Relaxed point defects in Zr2N2Se (P63/mmc)

Each is one defect in a periodic cell, named by the atoms that it adds and removes. Nearby atoms may have rearranged, and its site needn't be the most stable one. Unless it was free, the lattice is the bulk crystal's, which may come from another functional.

One N vacancy (N27Se14Zr28, charge +3), loosely relaxed in r2SCAN:
69
Lattice="7.3057 6.3269 0 -1.8264 9.4903 0 0 0 13.2591" pbc="T T T"
N 0.008 4.22 0.869
N 3.673 4.233 0.87
N 1.829 7.377 0.873
N 5.476 7.384 0.869
N -0.001 10.537 0.867
N 3.631 10.55 0.872
N 5.49 13.684 0.87
Zr 0.003 2.106 1.28
Zr 1.832 5.268 1.296
Zr 5.492 5.271 1.305
Zr 0.001 8.431 1.296
Zr 3.651 8.438 1.298
Zr 1.821 11.604 1.306
Zr 5.477 11.589 1.306
Se 1.841 3.175 3.292
Se -1.82 9.471 3.295
Se 5.46 9.498 3.293
Se 3.65 12.653 3.34
Se -0.004 6.295 3.369
Se 3.681 6.345 3.37
Se 1.792 9.511 3.365
Zr 0.002 2.109 5.054
Zr 1.828 5.256 5.328
Zr 5.489 5.28 5.331
Zr -0.01 8.441 5.33
Zr 3.672 8.441 5.334
Zr 1.821 11.603 5.331
Zr 5.483 11.591 5.332
N 1.828 7.379 5.742
N 3.641 4.193 5.763
N 3.681 10.539 5.76
N 5.466 13.732 5.762
N -0.007 4.035 5.91
N 5.643 7.463 5.912
N -0.152 10.645 5.915
N 5.411 5.248 7.5
N 1.826 5.306 7.492
N 0.028 8.419 7.494
N 3.625 8.419 7.496
N 1.884 11.552 7.498
N 5.492 11.674 7.496
Zr 3.625 4.178 7.938
Zr 1.824 7.38 7.927
Zr 3.704 10.544 7.938
Zr 5.454 13.752 7.937
Zr -0.002 4.431 8.008
Zr 5.293 7.272 8.013
Zr 0.187 10.439 8.009
Se 0.001 0.088 9.79
Se 1.753 3.111 9.78
Se 5.56 9.45 9.785
Se 3.621 6.294 9.949
Se -0.012 6.369 9.949
Se 3.657 12.651 9.943
Se 1.877 9.479 9.951
Zr 0.001 4.218 11.968
Zr 3.674 4.228 11.968
Zr 1.827 7.38 11.96
Zr 5.477 7.383 11.97
Zr -0.003 10.541 11.963
Zr 3.633 10.561 11.967
Zr 5.475 13.686 11.967
N -0.004 2.11 12.358
N 1.831 5.256 12.363
N 5.507 5.283 12.371
N -0.014 8.438 12.363
N 3.66 8.449 12.363
N 1.799 11.618 12.367
N 5.474 11.569 12.371

One N vacancy (N27Se14Zr28, charge +1), loosely relaxed in r2SCAN:
69
Lattice="7.3057 6.3269 0 -1.8264 9.4903 0 0 0 13.2591" pbc="T T T"
N 0.005 4.218 0.868
N 3.662 4.221 0.871
N 1.827 7.378 0.874
N 5.477 7.382 0.868
N -0.001 10.543 0.866
N 3.65 10.547 0.871
N 5.486 13.701 0.871
Zr 0.001 2.106 1.289
Zr 1.832 5.268 1.3
Zr 5.484 5.269 1.303
Zr 0.004 8.435 1.301
Zr 3.652 8.436 1.301
Zr 1.828 11.595 1.301
Zr 5.483 11.597 1.303
Se 1.83 3.159 3.305
Se 0 6.314 3.34
Se 3.665 6.338 3.337
Se -1.826 9.489 3.308
Se 1.808 9.505 3.336
Se 5.468 9.493 3.309
Se 3.65 12.65 3.327
Zr -0.004 2.107 5.225
Zr 1.827 5.264 5.329
Zr 5.486 5.275 5.332
Zr -0.001 8.443 5.332
Zr 3.662 8.439 5.33
Zr 1.822 11.598 5.332
Zr 5.486 11.595 5.331
N 0 4.129 5.822
N 3.647 4.206 5.765
N 1.831 7.379 5.753
N 5.548 7.412 5.824
N 3.664 10.544 5.761
N -0.07 10.59 5.826
N 5.482 13.717 5.764
N 1.816 5.283 7.496
N 5.456 5.261 7.502
N 0.019 8.442 7.5
N 3.649 8.433 7.498
N 1.841 11.579 7.501
N 5.493 11.624 7.498
Zr 3.64 4.203 7.94
Zr 1.826 7.378 7.935
Zr 3.674 10.545 7.938
Zr 5.477 13.725 7.939
Zr -0.002 4.265 7.956
Zr 5.425 7.352 7.958
Zr 0.038 10.524 7.961
Se -0.001 0.046 9.868
Se 1.792 3.141 9.872
Se 0.001 6.338 9.944
Se 3.646 6.31 9.94
Se 1.843 9.484 9.946
Se 5.522 9.464 9.88
Se 3.659 12.657 9.944
Zr -0.002 10.547 11.949
Zr -0.002 4.218 11.954
Zr 3.657 4.22 11.959
Zr 1.826 7.38 11.958
Zr 5.475 7.381 11.955
Zr 3.649 10.552 11.956
Zr 5.478 13.706 11.96
N -0.006 2.108 12.37
N 1.826 5.263 12.378
N 5.487 5.274 12.378
N -0.003 8.441 12.377
N 3.655 8.441 12.377
N 1.817 11.604 12.375
N 5.479 11.594 12.379

One Se vacancy (N28Se13Zr28, charge +1, atomic moments summing to 0.4 μB), loosely relaxed in r2SCAN:
69
Lattice="7.3057 6.3269 0 -1.8264 9.4903 0 0 0 13.2591" pbc="T T T"
N -0.008 4.243 0.863
N 3.64 4.206 0.866
N 1.86 7.38 0.862
N 5.524 7.36 0.896
N -0.035 10.523 0.898
N 3.653 10.548 0.88
N 5.485 13.757 0.898
Zr 0.002 2.136 1.268
Zr 1.827 5.271 1.299
Zr 5.458 5.255 1.27
Zr 0.03 8.421 1.266
Zr 3.673 8.432 1.308
Zr 1.817 11.588 1.311
Zr 5.476 11.613 1.309
Se 1.793 3.123 3.31
Se 3.695 6.316 3.31
Se -0.021 6.371 3.311
Se 1.787 9.494 3.31
Se 5.506 9.46 3.309
Se 3.677 12.696 3.31
Zr 1.826 5.271 5.321
Zr 3.672 8.435 5.312
Zr 1.817 11.59 5.308
Zr 5.476 11.615 5.31
Zr 0 2.136 5.35
Zr 5.459 5.256 5.35
Zr 0.03 8.422 5.352
N 5.522 7.362 5.723
N -0.035 10.524 5.723
N 3.653 10.546 5.74
N 5.486 13.755 5.723
N -0.009 4.241 5.757
N 3.64 4.205 5.754
N 1.857 7.378 5.758
N 0.003 2.132 7.498
N 1.826 5.276 7.501
N 5.463 5.266 7.496
N 0.022 8.428 7.497
N 3.686 8.436 7.484
N 1.81 11.581 7.483
N 5.465 11.633 7.485
Zr -0.007 4.242 7.938
Zr 3.636 4.205 7.938
Zr 1.85 7.38 7.938
Zr 5.489 7.384 7.929
Zr -0.002 10.542 7.926
Zr 3.653 10.551 7.924
Zr 5.476 13.719 7.929
Se 1.826 3.158 9.939
Se 0.001 6.335 9.94
Se 3.669 6.328 9.94
Se -1.821 9.492 9.939
Se 1.84 9.488 9.941
Se 5.484 9.497 9.936
Se 3.65 12.656 9.939
Zr -0.008 4.243 11.942
Zr 3.636 4.208 11.944
Zr 1.852 7.38 11.941
Zr 5.488 7.384 11.952
Zr -0.003 10.544 11.952
Zr 3.652 10.552 11.957
Zr 5.477 13.719 11.953
N 0.004 2.133 12.38
N 1.824 5.274 12.379
N 5.462 5.264 12.382
N 0.021 8.424 12.383
N 3.688 8.437 12.394
N 1.808 11.581 12.396
N 5.464 11.631 12.395

One Zr vacancy (N28Se14Zr27, charge -4), loosely relaxed in r2SCAN:
69
Lattice="7.3057 6.3269 0 -1.8264 9.4903 0 0 0 13.2591" pbc="T T T"
N 3.678 4.224 0.875
N 0.015 4.459 0.853
N 5.264 7.273 0.852
N 1.828 7.381 0.876
N 0.188 10.425 0.854
N 3.642 10.566 0.879
N 5.484 13.698 0.877
Zr 1.82 5.27 1.291
Zr 5.478 5.297 1.298
Zr 0.007 8.446 1.293
Zr 3.659 8.431 1.295
Zr 1.805 11.582 1.299
Zr 5.507 11.592 1.303
Se 1.822 3.165 3.362
Se 0.004 6.343 3.365
Se 3.641 6.325 3.366
Se 7.301 6.331 3.369
Se 1.827 9.485 3.365
Se 5.488 9.486 3.36
Se 3.653 12.662 3.355
Zr 0.004 2.107 5.251
Zr 1.841 5.257 5.308
Zr 5.509 5.281 5.319
Zr -0.017 8.433 5.31
Zr 3.661 8.451 5.307
Zr 1.812 11.619 5.315
Zr 5.476 11.574 5.315
N 0.005 4.222 5.765
N 3.676 4.233 5.784
N 1.825 7.384 5.76
N 5.475 7.386 5.766
N 0.002 10.544 5.763
N 3.635 10.559 5.779
N 5.482 13.684 5.785
N -0.002 2.113 7.476
N 1.83 5.278 7.493
N 5.492 5.283 7.503
N -0.002 8.438 7.495
N 3.647 8.441 7.491
N 1.815 11.612 7.5
N 5.475 11.588 7.502
Zr -0.001 4.21 7.93
Zr 3.653 4.228 7.936
Zr 1.823 7.384 7.915
Zr 5.485 7.393 7.931
Zr 3.643 10.545 7.933
Zr -0.012 10.553 7.931
Zr 5.482 13.706 7.936
Se 1.837 3.172 9.898
Se 0.009 6.309 9.922
Se 3.67 6.345 9.928
Se -1.821 9.482 9.905
Se 1.812 9.498 9.921
Se 5.466 9.497 9.902
Se 3.662 12.654 9.913
Zr 3.681 4.238 11.972
Zr 1.827 7.384 11.968
Zr 3.622 10.565 11.972
Zr 5.484 13.683 11.974
Zr 0.002 4.185 12.055
Zr 5.509 7.412 12.055
Zr -0.045 10.563 12.057
N -0.007 2.115 12.251
N 1.878 5.275 12.357
N 5.526 5.251 12.354
N -0.015 8.393 12.355
N 3.616 8.486 12.361
N 1.818 11.649 12.356
N 5.436 11.581 12.359

One interstitial N atom (N29Se14Zr28, charge +1), loosely relaxed in r2SCAN:
71
Lattice="7.3057 6.3269 0 -1.8264 9.4903 0 0 0 13.2591" pbc="T T T"
N 3.658 4.241 0.849
N 1.829 7.394 0.838
N 5.476 7.379 0.846
N 0.032 10.557 0.843
N 5.477 13.702 0.844
N 0.023 4.21 0.866
N 3.666 10.544 0.861
Zr -0.005 2.089 1.249
Zr 1.838 5.295 1.249
Zr -0.022 8.432 1.23
Zr 1.903 11.659 1.195
Zr 5.496 5.283 1.289
Zr 3.666 8.431 1.25
Zr 5.5 11.596 1.291
Se 1.674 3.017 3.311
Se 0.044 6.297 3.312
Se 3.618 6.34 3.311
Se 7.285 6.328 3.313
Se 1.605 9.335 3.313
Se 5.45 9.493 3.312
N 1.446 11.257 3.311
Se 3.778 12.739 3.312
Zr 5.494 5.286 5.333
Zr 5.498 11.599 5.332
Zr -0.006 2.091 5.373
Zr 1.836 5.298 5.374
Zr -0.023 8.433 5.392
Zr 3.665 8.434 5.372
Zr 1.901 11.661 5.428
N 0.022 4.21 5.759
N 3.656 4.24 5.774
N 1.827 7.393 5.785
N 5.474 7.378 5.777
N 3.665 10.544 5.763
N 0.03 10.557 5.781
N 5.475 13.7 5.78
N 0 2.108 7.522
N 1.829 5.286 7.521
N 5.482 5.275 7.516
N -0.007 8.443 7.536
N 3.66 8.441 7.519
N 5.49 11.595 7.505
N 1.849 11.615 7.587
Zr 0.003 4.22 7.945
Zr 3.659 4.237 7.975
Zr 1.824 7.392 7.958
Zr 5.484 7.376 7.957
Zr 3.67 10.546 7.966
Zr 0.009 10.556 7.958
Zr 5.474 13.705 7.955
Se 1.826 3.177 9.941
Se 0.004 6.327 9.941
Se 3.661 6.335 9.941
Se -1.822 9.492 9.94
Se 1.842 9.487 9.941
Se 5.49 9.49 9.941
Se 3.676 12.659 9.941
Zr 0.004 4.222 11.938
Zr 3.659 4.238 11.908
Zr 1.824 7.393 11.925
Zr 5.484 7.377 11.927
Zr 3.67 10.547 11.917
Zr 0.01 10.556 11.925
Zr 5.474 13.706 11.928
N -0.007 8.442 12.346
N 1.847 11.614 12.295
N 0.001 2.106 12.36
N 1.828 5.284 12.362
N 5.482 5.274 12.366
N 3.66 8.439 12.363
N 5.49 11.593 12.377

One interstitial N atom (N29Se14Zr28, charge +3), loosely relaxed in r2SCAN:
71
Lattice="7.3057 6.3269 0 -1.8264 9.4903 0 0 0 13.2591" pbc="T T T"
N -0.013 4.234 0.846
N 3.689 4.22 0.848
N 1.833 7.344 0.849
N 5.457 7.403 0.838
N 5.488 13.694 0.846
N 3.673 10.559 0.855
N -0.041 10.533 1.16
Zr -0.134 2.197 1.276
Zr 1.837 5.259 1.27
Zr 5.48 5.282 1.252
Zr 0.014 8.276 1.294
Zr 3.644 8.428 1.265
Zr 5.481 11.606 1.287
Zr 1.959 11.666 1.316
N -0.139 10.52 2.513
Se 1.859 3.254 3.304
Se 0.017 6.322 3.314
Se 3.673 6.297 3.313
Se 7.232 6.295 3.265
Se 1.924 9.463 3.309
Se 5.464 9.484 3.304
Se 3.693 12.683 3.314
Zr 5.481 11.612 5.344
Zr -0.005 2.124 5.399
Zr 1.819 5.301 5.384
Zr 5.443 5.259 5.396
Zr 0.01 8.425 5.38
Zr 3.68 8.425 5.375
Zr 1.846 11.601 5.362
N -0.001 10.54 5.724
N -0.001 4.223 5.766
N 3.628 4.206 5.778
N 1.844 7.394 5.78
N 5.499 7.365 5.78
N 3.668 10.54 5.765
N 5.473 13.729 5.759
N 0.009 2.118 7.52
N 1.818 5.285 7.532
N 5.458 5.26 7.534
N 0.003 8.436 7.513
N 3.671 8.438 7.527
N 1.827 11.59 7.509
N 5.481 11.618 7.514
Zr 0.003 10.544 7.931
Zr 3.663 10.55 7.945
Zr 5.475 13.711 7.948
Zr -0.007 4.232 7.955
Zr 3.638 4.208 7.964
Zr 1.836 7.389 7.962
Zr 5.481 7.379 7.965
Se 1.822 3.162 9.94
Se 1.834 9.493 9.941
Se 5.478 15.812 9.933
Se 0.003 6.343 9.965
Se 3.657 6.328 9.956
Se 5.492 9.487 9.957
Se 3.64 12.641 9.969
Zr -0.007 10.542 11.804
Zr -0.002 4.227 11.921
Zr 3.64 4.21 11.928
Zr 1.83 7.387 11.924
Zr 5.477 7.383 11.919
Zr 3.643 10.548 11.936
Zr 5.477 13.712 11.929
N 0.052 2.079 12.405
N 1.832 5.261 12.369
N 5.479 5.279 12.365
N 3.643 8.442 12.371
N 0.009 8.507 12.42
N 1.74 11.549 12.443
N 5.473 11.603 12.366

One interstitial N atom (N29Se14Zr28, charge -1), loosely relaxed in r2SCAN:
71
Lattice="7.3057 6.3269 0 -1.8264 9.4903 0 0 0 13.2591" pbc="T T T"
N -0.028 4.237 0.845
N 3.623 4.271 0.827
N 1.793 7.38 0.779
N 5.493 7.379 0.833
N -0.038 10.568 0.782
N 3.648 10.559 0.781
N 5.412 13.702 0.828
Zr -0.077 8.42 1.208
Zr 3.671 8.418 1.215
Zr 1.807 11.66 1.212
Zr -0.007 2.121 1.28
Zr 1.794 5.3 1.281
Zr 5.449 5.284 1.29
Zr 5.444 11.599 1.279
Se 1.788 9.495 2.772
Se 0.006 0.019 3.286
Se 1.816 3.155 3.28
Se 0.001 6.372 3.282
Se 3.606 6.365 3.283
Se 5.406 9.513 3.291
Se 3.605 12.636 3.284
N 1.81 9.509 4.549
Zr -0.074 2.133 5.335
Zr 1.824 5.24 5.341
Zr 5.458 5.287 5.32
Zr 5.492 11.652 5.342
Zr 0.061 8.506 5.377
Zr 3.542 8.502 5.38
Zr 1.81 11.517 5.38
N 5.434 7.385 5.749
N -0.015 4.237 5.754
N 3.657 4.219 5.752
N 1.793 7.266 5.844
N -0.135 10.631 5.838
N 3.744 10.628 5.848
N 5.455 13.743 5.753
N -0.099 2.15 7.525
N 1.824 5.225 7.53
N 5.456 5.291 7.496
N 0.001 8.479 7.514
N 3.593 8.471 7.519
N 1.803 11.577 7.518
N 5.51 11.659 7.531
Zr -0.022 4.237 7.942
Zr 3.64 4.213 7.912
Zr 5.428 7.395 7.91
Zr -0.067 10.587 7.947
Zr 5.464 13.746 7.906
Zr 1.796 7.358 7.951
Zr 3.666 10.582 7.954
Se 1.801 3.176 9.93
Se -0.016 6.35 9.931
Se 3.626 6.333 9.92
Se 7.278 6.342 9.923
Se 1.804 9.502 9.945
Se 5.447 9.507 9.936
Se 3.634 12.671 9.92
Zr -0.03 4.236 11.932
Zr 3.617 4.253 11.914
Zr 1.79 7.391 11.912
Zr 5.471 7.386 11.912
Zr -0.037 10.571 11.909
Zr 3.633 10.559 11.912
Zr 5.431 13.715 11.914
N -0.033 2.135 12.346
N 1.79 5.279 12.346
N -0.058 8.441 12.323
N 3.646 8.429 12.326
N 1.802 11.639 12.326
N 5.46 11.616 12.346
N 5.444 5.287 12.35

One interstitial N atom (N29Se14Zr28, charge +2, atomic moments summing to 0.7 μB), loosely relaxed in r2SCAN:
71
Lattice="7.3057 6.3269 0 -1.8264 9.4903 0 0 0 13.2591" pbc="T T T"
N -0.007 4.23 0.85
N 3.699 4.212 0.86
N 1.817 7.342 0.867
N 5.439 7.397 0.853
N 3.686 10.552 0.865
N 5.497 13.692 0.868
N 0.015 10.556 0.99
Zr -0.157 2.188 1.273
Zr 1.847 5.252 1.28
Zr 5.49 5.279 1.289
Zr 0.02 8.292 1.332
Zr 3.631 8.426 1.297
Zr 1.983 11.648 1.321
Zr 5.494 11.604 1.299
N -0.213 10.699 2.269
Se 1.879 3.266 3.319
Se 0.018 6.3 3.32
Se 3.662 6.298 3.311
Se 7.21 6.254 3.34
Se 1.906 9.443 3.333
Se 5.465 9.485 3.317
Se 3.681 12.658 3.318
Zr 5.489 11.597 5.35
Zr -0.004 2.108 5.361
Zr 1.828 5.303 5.389
Zr 5.454 5.255 5.372
Zr -0.001 8.431 5.357
Zr 3.667 8.428 5.356
Zr 1.842 11.59 5.358
N 0.001 10.544 5.743
N 0.013 4.216 5.768
N 3.639 4.202 5.777
N 1.83 7.392 5.783
N 5.482 7.368 5.778
N 3.67 10.54 5.771
N 5.475 13.701 5.769
N 0.002 2.107 7.511
N 1.829 5.285 7.536
N 5.471 5.262 7.53
N -0.006 8.441 7.515
N 3.659 8.437 7.525
N 1.829 11.588 7.513
N 5.492 11.6 7.52
Zr 0.003 4.216 7.946
Zr 0 10.542 7.934
Zr 3.661 10.542 7.946
Zr 5.477 13.704 7.945
Zr 3.649 4.209 7.959
Zr 1.829 7.395 7.959
Zr 5.478 7.376 7.95
Se 1.829 3.162 9.946
Se -1.824 9.485 9.948
Se 0.005 6.342 9.969
Se 3.653 6.327 9.959
Se 1.833 9.497 9.951
Se 5.484 9.486 9.955
Se 3.652 12.645 9.961
Zr -0.002 4.233 11.922
Zr 3.654 4.218 11.939
Zr 1.822 7.392 11.94
Zr 5.46 7.379 11.922
Zr 3.648 10.546 11.939
Zr -0.01 10.556 11.858
Zr 5.481 13.718 11.947
N 0.011 2.094 12.389
N 1.839 5.262 12.378
N 5.489 5.279 12.381
N 3.631 8.44 12.382
N 0.002 8.501 12.435
N 1.78 11.571 12.425
N 5.477 11.604 12.372

One interstitial N atom (N29Se14Zr28, charge -2, atomic moments summing to 0.8 μB), loosely relaxed in r2SCAN:
71
Lattice="7.3057 6.3269 0 -1.8264 9.4903 0 0 0 13.2591" pbc="T T T"
N 0 0 0.016
N 0.034 4.204 0.904
N 3.653 4.247 0.9
N 1.814 7.384 0.908
N 5.391 7.445 0.911
N 3.665 10.53 0.892
N 5.504 13.553 0.95
N 0.163 10.62 0.971
Zr 5.59 5.322 1.224
Zr 0.036 2.007 1.252
Zr 1.835 5.272 1.309
Zr 3.603 8.441 1.312
Zr -0.06 8.475 1.303
Zr 5.51 11.513 1.317
Zr 1.902 11.657 1.319
Se 3.667 6.322 3.349
Se 1.827 3.167 3.359
Se 0 6.329 3.36
Se -1.824 9.489 3.358
Se 1.82 9.494 3.364
Se 5.485 9.469 3.352
Se 3.668 12.666 3.358
Zr 0.006 2.112 5.341
Zr 1.832 5.272 5.337
Zr 5.481 5.272 5.339
Zr 0.005 8.433 5.347
Zr 3.653 8.435 5.336
Zr 1.83 11.601 5.336
Zr 5.484 11.594 5.338
N 0.002 4.217 5.778
N 3.657 4.218 5.779
N 1.828 7.379 5.781
N 5.482 7.382 5.775
N 0.001 10.542 5.779
N 3.655 10.545 5.775
N 5.479 13.706 5.778
N -0.001 2.112 7.511
N 1.823 5.273 7.513
N 5.478 5.276 7.51
N -0.004 8.437 7.514
N 3.65 8.439 7.508
N 1.822 11.601 7.509
N 5.476 11.601 7.51
Zr -0.005 4.224 7.95
Zr 5.472 7.385 7.942
Zr 5.473 13.706 7.947
Zr 3.648 4.217 7.952
Zr 1.826 7.383 7.953
Zr -0.002 10.547 7.95
Zr 3.646 10.546 7.95
Se 1.811 3.157 9.931
Se -0.006 6.348 9.937
Se 3.658 6.321 9.925
Se 7.302 6.326 9.931
Se 1.813 9.492 9.942
Se 5.478 9.493 9.93
Se 3.654 12.652 9.93
Zr 3.577 4.161 11.969
Zr -0.031 4.304 11.973
Zr 5.539 7.343 11.986
Zr 1.876 7.377 11.976
Zr 3.644 10.546 11.98
Zr 5.444 13.811 12.038
Zr -0.112 10.496 12.065
N -0.025 2.265 12.34
N 5.317 5.198 12.319
N 1.814 5.289 12.396
N 0.089 8.373 12.378
N 3.666 8.433 12.381
N 1.826 11.572 12.388
N 5.445 11.615 12.385

One interstitial Se atom (N28Se15Zr28, charge -2), loosely relaxed in r2SCAN:
71
Lattice="7.3057 6.3269 0 -1.8264 9.4903 0 0 0 13.2591" pbc="T T T"
N 0.031 4.239 0.901
N 3.607 4.229 0.899
N 1.839 7.348 0.894
N 3.659 10.546 0.877
N 5.305 7.497 0.978
N 0.21 10.617 0.96
N 5.445 13.497 0.962
Zr 0.023 2.144 1.303
Zr 1.824 5.269 1.307
Zr 5.424 5.278 1.301
Zr 0.036 8.401 1.312
Zr 3.58 8.474 1.322
Zr 5.487 11.516 1.318
Zr 1.905 11.642 1.316
Se 1.816 3.165 3.354
Se 0.003 6.334 3.356
Se 3.645 6.323 3.36
Se -1.824 9.49 3.366
Se 1.82 9.488 3.367
Se 5.482 9.49 3.366
Se 3.645 12.662 3.369
Zr 0.004 2.106 5.328
Zr 1.828 5.273 5.324
Zr 5.482 5.274 5.327
Zr -0.002 8.436 5.329
Zr 3.653 8.434 5.328
Zr 1.828 11.601 5.329
Zr 5.482 11.595 5.329
N 0.001 4.219 5.764
N 3.648 4.216 5.766
N 1.827 7.381 5.766
N 5.482 7.38 5.766
N 0.003 10.546 5.768
N 3.654 10.543 5.762
N 5.479 13.707 5.765
N 0 2.111 7.494
N 1.823 5.276 7.497
N 5.476 5.271 7.492
N -0.003 8.437 7.494
N 3.653 8.438 7.492
N 1.83 11.603 7.494
N 5.477 11.6 7.495
Zr -0.004 4.223 7.929
Zr 3.65 4.218 7.93
Zr 1.827 7.385 7.93
Zr 5.481 7.381 7.931
Zr -0.004 10.544 7.933
Zr 3.65 10.546 7.935
Zr 5.475 13.713 7.93
Se 1.834 3.156 9.89
Se -0.005 6.328 9.895
Se 3.656 6.331 9.889
Se 7.302 6.327 9.893
Se 1.837 9.494 9.897
Se 5.476 9.483 9.903
Se 3.665 12.654 9.909
Zr 3.574 4.178 11.944
Zr -0.006 4.298 11.942
Zr 1.9 7.343 11.938
Zr 5.441 7.415 11.949
Zr 0.056 10.544 11.958
Zr 3.655 10.548 11.954
Zr 5.459 13.668 11.952
N 0.038 2.316 12.301
N 5.259 5.215 12.3
N 0.179 8.324 12.28
N 1.819 5.27 12.383
N 3.639 8.47 12.366
N 1.873 11.589 12.361
N 5.449 11.575 12.359
Se -1.825 9.481 13.255

One interstitial Se atom (N28Se15Zr28, charge -1, atomic moments summing to 0.8 μB), loosely relaxed in r2SCAN:
71
Lattice="7.3057 6.3269 0 -1.8264 9.4903 0 0 0 13.2591" pbc="T T T"
N 3.605 4.22 0.893
N 0.043 4.257 0.896
N 1.835 7.388 0.896
N 5.409 7.455 0.897
N 3.661 10.502 0.87
N 0.212 10.62 0.963
N 5.44 13.486 0.961
Zr 0.07 2.174 1.309
Zr 5.434 5.219 1.312
Zr 1.832 5.285 1.312
Zr 3.632 8.44 1.311
Zr 5.484 11.505 1.326
Zr 1.913 11.626 1.322
Zr 0.045 8.406 1.379
Se 3.659 6.317 3.327
Se 5.496 9.471 3.341
Se 0.002 0.003 3.354
Se 1.825 3.179 3.352
Se 0.014 6.329 3.354
Se 1.835 9.479 3.361
Se 3.646 12.649 3.358
Zr 0.005 2.106 5.33
Zr 1.828 5.271 5.332
Zr 5.485 5.27 5.33
Zr 0.002 8.436 5.335
Zr 3.655 8.434 5.329
Zr 1.83 11.6 5.328
Zr 5.483 11.596 5.33
N -0.002 4.217 5.764
N 3.652 4.218 5.764
N 1.832 7.377 5.766
N 5.48 7.378 5.76
N 0.003 10.545 5.764
N 3.658 10.543 5.756
N 5.48 13.707 5.764
N -0.001 2.112 7.496
N 1.82 5.275 7.503
N 5.476 5.273 7.495
N -0.001 8.439 7.499
N 3.647 8.44 7.494
N 1.827 11.6 7.496
N 5.479 11.601 7.496
Zr -0.005 4.222 7.93
Zr 3.649 4.218 7.931
Zr 1.825 7.384 7.931
Zr 5.478 7.382 7.924
Zr -0.006 10.548 7.929
Zr 3.651 10.546 7.928
Zr 5.474 13.712 7.929
Se 1.834 3.17 9.901
Se -0.017 6.348 9.919
Se 3.644 6.338 9.898
Se 7.303 6.325 9.904
Se 1.819 9.501 9.933
Se 5.465 9.489 9.905
Se 3.651 12.638 9.908
Zr 3.565 4.193 11.939
Zr -0.005 4.313 11.934
Zr 1.847 7.378 11.949
Zr 5.434 7.411 11.882
Zr 3.647 10.532 11.948
Zr 0.046 10.602 11.946
Zr 5.409 13.64 11.945
N 0.038 2.332 12.299
N 5.265 5.201 12.297
N 1.818 5.315 12.39
N 0.071 8.365 12.362
N 3.643 8.429 12.364
N 1.875 11.598 12.367
N 5.436 11.559 12.364
Se -1.823 9.487 13.253

One interstitial Zr atom (N28Se14Zr29, charge +4), relaxed in r2SCAN:
71
Lattice="7.3057 6.3269 0 -1.8264 9.4903 0 0 0 13.2591" pbc="T T T"
N 3.64 4.222 0.8
N -0.004 4.256 0.812
N 1.845 7.392 0.803
N 5.484 7.364 0.788
N 3.692 10.526 0.809
N 5.45 13.688 0.816
Zr -0.114 2.191 1.149
N -0.006 10.545 1.129
Zr 1.834 5.316 1.208
Zr 5.437 5.252 1.201
Zr -0.015 8.298 1.17
Zr 3.69 8.41 1.204
Zr 1.957 11.65 1.175
Zr 5.481 11.599 1.275
Se 1.841 3.497 3.308
Se 7.017 6.138 3.307
Se 0 6.346 3.309
Se 3.652 6.33 3.308
Se 2.11 9.375 3.305
Se 5.498 9.473 3.307
Zr -0.028 10.552 3.303
Se 3.635 12.635 3.307
Zr 5.48 11.601 5.34
Zr 1.833 5.319 5.408
Zr 5.436 5.256 5.413
Zr -0.017 8.301 5.444
Zr 3.69 8.413 5.409
Zr 1.953 11.653 5.439
Zr -0.109 2.191 5.465
N -0.005 10.543 5.483
N 3.637 4.222 5.815
N -0.005 4.255 5.805
N 1.842 7.394 5.812
N 5.484 7.364 5.828
N 3.69 10.525 5.806
N 5.447 13.688 5.8
N 0.036 2.107 7.53
N -0.014 8.47 7.518
N 1.805 11.571 7.517
N 5.479 11.605 7.539
N 1.824 5.298 7.555
N 5.457 5.259 7.559
N 3.673 8.427 7.557
Zr 3.628 4.221 7.997
Zr -0.003 4.255 7.989
Zr 1.841 7.399 7.995
Zr 5.481 7.361 8.004
Zr 0.002 10.544 7.979
Zr 3.677 10.532 7.984
Zr 5.45 13.696 7.985
Se 1.823 3.148 9.938
Se 3.652 6.324 9.937
Se -0.002 6.353 9.937
Se -1.805 9.491 9.938
Se 1.821 9.501 9.938
Se 5.503 9.485 9.937
Se 3.636 12.634 9.936
Zr 3.627 4.222 11.877
Zr -0.004 4.255 11.886
Zr 1.84 7.398 11.879
Zr 5.48 7.36 11.871
Zr 0.001 10.545 11.9
Zr 3.678 10.533 11.89
Zr 5.45 13.696 11.89
N 0.034 2.107 12.344
N 1.822 5.295 12.32
N 5.457 5.257 12.315
N 3.672 8.425 12.316
N 5.477 11.603 12.335
N -0.013 8.465 12.356
N 1.803 11.569 12.358
